Relaxed structures: Fm-3m Xe(100) on I-42m Cu2CdGeTe4(001)

2 cells of Xe(100) on 1 of Cu2CdGeTe4(001), with [010] along [100]; the film is strained by +0.5% and +0.5% in the plane and −0.1% along its normal. The learned potential PET-MAD placed the film on the substrate, for up to three pairs of terminations. DFT then relaxed up to 6 Å on each side of the interface, with the rest of the substrate held and the rest of the film rigid, and the same atoms of each slab alone.

The interface (Cd4Cu8Ge4Te16Xe12), relaxed in r2SCAN+rVV10:
44
Lattice="6.1527 0 0 0 6.1527 0 0 0 53.76" pbc="T T F"
Cu 3.08 0.031 6.857
Te 4.927 1.585 6.898
Te 1.264 4.595 6.899
Cd 3.074 3.067 8.473
Ge 6.15 6.15 8.589
Te 1.471 1.457 10.198
Te 4.674 4.692 10.196
Cu 3.076 0 11.531
Cu 0 3.076 11.531
Te 4.527 1.626 12.871
Te 1.626 4.527 12.871
Cd 0 0 14.515
Ge 3.076 3.076 14.515
Te 1.626 1.626 16.159
Te 4.527 4.527 16.159
Cu 3.076 0 17.5
Cu 0 3.076 17.5
Te 4.702 1.45 18.84
Te 1.45 4.702 18.84
Ge 0 0 20.484
Cd 3.076 3.076 20.484
Te 1.45 1.45 22.128
Te 4.702 4.702 22.128
Cu 3.076 0 23.469
Cu 0 3.076 23.469
Te 4.551 1.617 24.802
Te 1.604 4.532 24.801
Ge 3.076 3.073 26.421
Cd 0 6.148 26.521
Te 1.821 1.501 28.121
Te 4.327 4.647 28.121
Cu 0 3.076 28.21
Xe 4.632 1.519 31.375
Xe 1.485 4.644 31.37
Xe 1.521 1.555 34.481
Xe 4.584 4.623 34.48
Xe 4.589 1.553 37.569
Xe 1.513 4.629 37.569
Xe 1.513 1.553 40.627
Xe 4.589 4.629 40.627
Xe 4.592 1.557 43.718
Xe 1.515 4.633 43.718
Xe 1.494 1.554 46.834
Xe 4.571 4.63 46.834

The strained slab of Fm-3m Xe(100) alone (Xe12), relaxed in r2SCAN+rVV10:
12
Lattice="6.1527 0 0 0 6.1527 0 0 0 28.8" pbc="T T F"
Xe 4.582 1.556 6.647
Xe 1.505 4.628 6.637
Xe 1.504 1.554 9.795
Xe 4.581 4.626 9.799
Xe 4.589 1.556 12.898
Xe 1.512 4.632 12.898
Xe 1.512 1.556 15.956
Xe 4.589 4.632 15.956
Xe 4.591 1.559 19.047
Xe 1.515 4.636 19.047
Xe 1.494 1.557 22.163
Xe 4.57 4.633 22.163
